Relaxed structures: P63/mmc Ta2AlC(0001) on P63mc AlN(0001)B

4 cells of Ta2AlC(0001) on 4 of AlN(0001)B, with [2-1-10] along [11-20]; the film is strained by +1.1% and +1.1% in the plane and −0.6% along its normal. The learned potential PET-MAD placed the film on the substrate, for up to three pairs of terminations. DFT then relaxed up to 6 Å on each side of the interface, with the rest of the substrate held and the rest of the film rigid, and the same atoms of each slab alone.

The interface (44 Al, 8 C, 36 N and 16 Ta atoms), relaxed in r2SCAN+rVV10:
104
Lattice="6.2031 0 0 3.1016 5.3721 0 0 0 50.4" pbc="T T F"
N 3.1 5.369 7.569
Al 1.361 0.788 8.652
Al 4.839 0.787 8.651
Al 3.099 3.798 8.653
N 3.099 1.789 9.016
Al 6.2 3.582 9.278
N 6.2 1.818 9.485
N 4.672 4.463 9.488
N 7.728 4.463 9.486
Al 3.1 1.791 11.128
Al 6.202 1.767 11.352
Al 4.63 4.489 11.354
Al 7.775 4.49 11.353
N 1.576 0.911 11.877
N 4.624 0.911 11.877
N 3.1 3.551 11.877
N 6.202 3.581 11.895
Al 1.551 0.895 13.78
Al 4.652 0.895 13.78
Al 3.102 3.581 13.78
Al 6.203 3.581 13.78
N 3.102 1.791 14.369
N 6.203 1.791 14.369
N 4.652 4.477 14.369
N 7.754 4.477 14.369
Al 3.102 1.791 16.266
Al 6.203 1.791 16.266
Al 4.652 4.477 16.266
Al 7.754 4.477 16.266
N 1.551 0.895 16.854
N 4.652 0.895 16.854
N 3.102 3.581 16.854
N 6.203 3.581 16.854
Al 1.551 0.895 18.752
Al 4.652 0.895 18.752
Al 3.102 3.581 18.752
Al 6.203 3.581 18.752
N 3.102 1.791 19.34
N 6.203 1.791 19.34
N 4.652 4.477 19.34
N 7.754 4.477 19.34
Al 3.102 1.791 21.238
Al 6.203 1.791 21.238
Al 4.652 4.477 21.238
Al 7.754 4.477 21.238
N 1.551 0.895 21.826
N 4.652 0.895 21.826
N 3.102 3.581 21.826
N 6.203 3.581 21.826
Al 1.551 0.895 23.724
Al 4.652 0.895 23.724
Al 3.102 3.581 23.724
Al 6.203 3.581 23.724
N 3.107 1.794 24.316
N 6.198 1.794 24.317
N 4.652 4.471 24.317
N 7.754 4.477 24.303
Al 3.107 1.794 26.218
Al 6.199 1.794 26.22
Al 4.653 4.471 26.22
Al 7.754 4.477 26.191
N 1.552 0.896 26.736
N 4.653 0.873 26.814
N 3.082 3.593 26.814
N 6.224 3.593 26.815
Al 1.551 0.895 28.597
Al 4.655 0.853 28.738
Al 3.067 3.604 28.738
Al 6.242 3.604 28.741
N 3.088 1.783 29.125
N 6.219 1.783 29.12
N 4.654 4.494 29.12
Ta 3.08 1.778 31.19
Ta 6.217 1.776 31.189
Ta 4.646 4.497 31.189
Ta 7.752 4.476 31.224
C 0.004 0.002 32.439
C 3.094 0.002 32.434
C 1.549 2.678 32.434
C 4.649 2.684 32.397
Ta 1.55 0.895 33.689
Ta 4.651 0.897 33.671
Ta 3.102 3.579 33.671
Ta 6.194 3.576 33.666
Al 3.102 1.791 35.898
Al 6.204 1.791 35.898
Al 4.653 4.477 35.898
Al 7.754 4.477 35.898
Ta 1.551 0.895 38.113
Ta 4.653 0.895 38.113
Ta 3.102 3.581 38.113
Ta 6.204 3.581 38.113
C 0.001 0 39.365
C 3.103 0 39.365
C 1.552 2.686 39.365
C 4.653 2.686 39.365
Ta 3.1 1.79 40.602
Ta 6.202 1.79 40.602
Ta 4.651 4.476 40.602
Ta 7.753 4.476 40.602
Al 1.553 0.901 42.813
Al 4.654 0.901 42.813
Al 3.103 3.587 42.813
Al 6.205 3.587 42.813

The strained slab of P63/mmc Ta2AlC(0001) alone (8 Al, 8 C and 16 Ta atoms), relaxed in r2SCAN+rVV10:
32
Lattice="6.2031 0 0 3.1016 5.3721 0 0 0 25.6" pbc="T T F"
Ta 3.097 1.789 7.037
Ta 6.199 1.789 7.037
Ta 4.648 4.475 7.037
Ta 7.75 4.475 7.037
C 4.649 2.685 8.215
C 7.75 2.685 8.215
C 6.199 5.371 8.215
C 9.301 5.371 8.215
Ta 1.548 0.895 9.473
Ta 4.649 0.895 9.473
Ta 3.099 3.581 9.473
Ta 6.2 3.581 9.473
Al 3.101 1.791 11.695
Al 6.202 1.791 11.695
Al 4.652 4.477 11.695
Al 7.753 4.477 11.695
Ta 1.55 0.896 13.911
Ta 4.652 0.896 13.911
Ta 3.101 3.582 13.911
Ta 6.202 3.582 13.911
C 0 0.001 15.162
C 3.102 0.001 15.162
C 1.551 2.687 15.162
C 4.652 2.687 15.162
Ta 3.099 1.791 16.4
Ta 6.201 1.791 16.4
Ta 4.65 4.477 16.4
Ta 7.752 4.477 16.4
Al 1.552 0.901 18.61
Al 4.653 0.901 18.61
Al 3.102 3.588 18.61
Al 6.204 3.588 18.61

The interface (44 Al, 8 C, 36 N and 16 Ta atoms), relaxed in r2SCAN+rVV10:
104
Lattice="6.2031 0 0 3.1016 5.3721 0 0 0 50.4" pbc="T T F"
N 3.1 5.369 7.67
Al 1.361 0.788 8.753
Al 4.839 0.787 8.752
Al 3.099 3.798 8.754
N 3.099 1.789 9.117
Al 6.2 3.582 9.379
N 6.2 1.818 9.586
N 4.672 4.463 9.588
N 7.728 4.463 9.587
Al 3.1 1.791 11.229
Al 6.202 1.767 11.452
Al 4.63 4.489 11.454
Al 7.775 4.49 11.454
N 1.576 0.911 11.978
N 4.624 0.911 11.978
N 3.1 3.551 11.978
N 6.202 3.581 11.996
Al 1.551 0.895 13.881
Al 4.652 0.895 13.881
Al 3.102 3.581 13.881
Al 6.203 3.581 13.881
N 3.102 1.791 14.469
N 6.203 1.791 14.469
N 4.652 4.477 14.469
N 7.754 4.477 14.469
Al 3.102 1.791 16.367
Al 6.203 1.791 16.367
Al 4.652 4.477 16.367
Al 7.754 4.477 16.367
N 1.551 0.895 16.955
N 4.652 0.895 16.955
N 3.102 3.581 16.955
N 6.203 3.581 16.955
Al 1.551 0.895 18.853
Al 4.652 0.895 18.853
Al 3.102 3.581 18.853
Al 6.203 3.581 18.853
N 3.102 1.791 19.441
N 6.203 1.791 19.441
N 4.652 4.477 19.441
N 7.754 4.477 19.441
Al 3.102 1.791 21.339
Al 6.203 1.791 21.339
Al 4.652 4.477 21.339
Al 7.754 4.477 21.339
N 1.551 0.895 21.927
N 4.652 0.895 21.927
N 3.102 3.581 21.927
N 6.203 3.581 21.927
Al 1.551 0.895 23.825
Al 4.652 0.895 23.825
Al 3.102 3.581 23.825
Al 6.203 3.581 23.825
N 3.103 1.791 24.424
N 6.202 1.791 24.424
N 4.652 4.475 24.424
N 7.754 4.477 24.422
Al 3.099 1.789 26.316
Al 6.205 1.79 26.316
Al 4.652 4.479 26.316
Al 7.754 4.477 26.312
N 1.55 0.895 26.895
N 4.652 0.889 26.915
N 3.096 3.584 26.914
N 6.209 3.585 26.915
Al 1.55 0.895 28.781
Al 4.651 0.884 28.816
Al 3.091 3.586 28.816
Al 6.213 3.587 28.815
N 3.095 1.787 29.357
N 6.208 1.788 29.357
N 4.652 4.483 29.357
Al 7.754 4.477 31.216
Al 3.131 1.808 31.264
Al 6.167 1.808 31.264
Al 4.649 4.437 31.264
Ta 0.002 0.001 33.358
Ta 3.113 0 33.358
Ta 1.556 2.696 33.357
Ta 4.658 2.689 33.367
C 1.548 0.893 34.6
C 4.65 0.892 34.616
C 3.098 3.581 34.616
C 6.202 3.58 34.615
Ta 3.089 1.783 35.853
Ta 6.193 1.783 35.856
Ta 4.641 4.472 35.856
Ta 7.743 4.47 35.863
Al 4.643 2.681 38.056
Al 7.745 2.681 38.056
Al 6.194 5.367 38.056
Al 9.296 5.367 38.056
Ta 3.097 1.787 40.257
Ta 6.198 1.787 40.257
Ta 4.648 4.473 40.257
Ta 7.749 4.473 40.257
C 1.548 0.891 41.491
C 4.649 0.891 41.491
C 3.098 3.577 41.491
C 6.2 3.577 41.491
Ta 4.648 2.682 42.761
Ta 7.749 2.682 42.761
Ta 6.198 5.368 42.761
Ta 9.3 5.368 42.761

The strained slab of P63/mmc Ta2AlC(0001) alone (8 Al, 8 C and 16 Ta atoms), relaxed in r2SCAN+rVV10:
32
Lattice="6.2031 0 0 3.1016 5.3721 0 0 0 25.6" pbc="T T F"
Al 3.107 1.792 7.006
Al 6.209 1.792 7.006
Al 4.658 4.478 7.006
Al 7.76 4.478 7.006
Ta 0.006 0.002 9.21
Ta 3.108 0.002 9.21
Ta 1.557 2.688 9.21
Ta 4.659 2.688 9.21
C 1.555 0.896 10.454
C 4.656 0.896 10.454
C 3.105 3.582 10.454
C 6.207 3.582 10.454
Ta 3.103 1.79 11.701
Ta 6.205 1.79 11.701
Ta 4.654 4.476 11.701
Ta 7.755 4.476 11.701
Al 1.55 2.685 13.904
Al 4.652 2.685 13.904
Al 3.101 5.371 13.904
Al 6.203 5.371 13.904
Ta 3.105 1.79 16.106
Ta 6.207 1.79 16.106
Ta 4.656 4.476 16.106
Ta 7.758 4.476 16.106
C 1.556 0.895 17.339
C 4.658 0.895 17.339
C 3.107 3.581 17.339
C 6.208 3.581 17.339
Ta 0.004 0 18.609
Ta 3.105 0 18.609
Ta 1.555 2.686 18.609
Ta 4.656 2.686 18.609

The interface (44 Al, 8 C, 36 N and 16 Ta atoms), relaxed in r2SCAN+rVV10:
104
Lattice="6.2031 0 0 3.1016 5.3721 0 0 0 48" pbc="T T F"
Al 1.517 0.88 6.87
Al 4.677 0.877 6.869
Al 3.097 3.615 6.869
N 6.198 1.747 7.123
N 3.099 1.79 7.091
N 4.606 4.501 7.125
N 7.786 4.497 7.124
Al 6.202 1.835 8.98
Al 4.692 4.454 8.98
Al 7.715 4.454 8.98
Al 3.101 1.791 9.102
N 1.55 0.896 9.592
N 4.652 0.895 9.593
N 3.101 3.581 9.593
N 6.204 3.58 9.639
Al 1.551 0.895 11.503
Al 4.652 0.895 11.503
Al 3.102 3.581 11.503
Al 6.203 3.581 11.503
N 3.102 1.791 12.092
N 6.203 1.791 12.092
N 4.652 4.477 12.092
N 7.754 4.477 12.092
Al 3.102 1.791 13.989
Al 6.203 1.791 13.989
Al 4.652 4.477 13.989
Al 7.754 4.477 13.989
N 1.551 0.895 14.578
N 4.652 0.895 14.578
N 3.102 3.581 14.578
N 6.203 3.581 14.578
Al 1.551 0.895 16.475
Al 4.652 0.895 16.475
Al 3.102 3.581 16.475
Al 6.203 3.581 16.475
N 3.102 1.791 17.064
N 6.203 1.791 17.064
N 4.652 4.477 17.064
N 7.754 4.477 17.064
Al 3.102 1.791 18.961
Al 6.203 1.791 18.961
Al 4.652 4.477 18.961
Al 7.754 4.477 18.961
N 1.551 0.895 19.55
N 4.652 0.895 19.55
N 3.102 3.581 19.55
N 6.203 3.581 19.55
Al 1.551 0.895 21.447
Al 4.652 0.895 21.447
Al 3.102 3.581 21.447
Al 6.203 3.581 21.447
N 3.102 1.791 22.035
N 6.203 1.791 22.035
N 4.652 4.477 22.035
N 7.754 4.477 22.035
Al 3.102 1.813 23.947
Al 6.203 1.791 23.883
Al 4.633 4.466 23.947
Al 7.773 4.466 23.947
N 1.538 0.903 24.492
N 4.666 0.903 24.493
N 6.204 3.566 24.492
N 3.102 3.582 24.63
Al 1.448 0.956 26.354
Al 4.756 0.955 26.355
Al 6.204 3.462 26.354
Al 3.102 3.582 26.672
N 3.102 1.695 26.998
N 4.736 4.525 26.994
N 7.671 4.525 26.998
N 6.203 1.79 27.078
Al 6.202 5.371 27.861
Ta 6.201 1.789 29.462
Ta 3.097 1.847 29.586
Ta 7.8 4.444 29.586
Ta 4.611 4.452 29.591
C 1.539 0.902 30.789
C 4.663 0.901 30.787
C 6.203 3.567 30.789
C 3.1 3.58 30.879
Ta 3.106 0.003 32.034
Ta 6.204 0.018 32.05
Ta 4.668 2.678 32.051
Ta 7.737 2.676 32.052
Al 3.101 1.79 34.259
Al 6.202 1.79 34.259
Al 4.651 4.476 34.259
Al 7.753 4.476 34.259
Ta 1.55 2.685 36.474
Ta 4.651 2.685 36.474
Ta 3.101 5.371 36.474
Ta 6.202 5.371 36.474
C 1.551 0.894 37.726
C 4.652 0.894 37.726
C 3.101 3.58 37.726
C 6.203 3.58 37.726
Ta 3.099 1.791 38.963
Ta 6.201 1.791 38.963
Ta 4.65 4.477 38.963
Ta 7.751 4.477 38.963
Al 1.551 2.68 41.173
Al 4.653 2.68 41.173
Al 3.102 5.366 41.173
Al 6.204 5.366 41.173
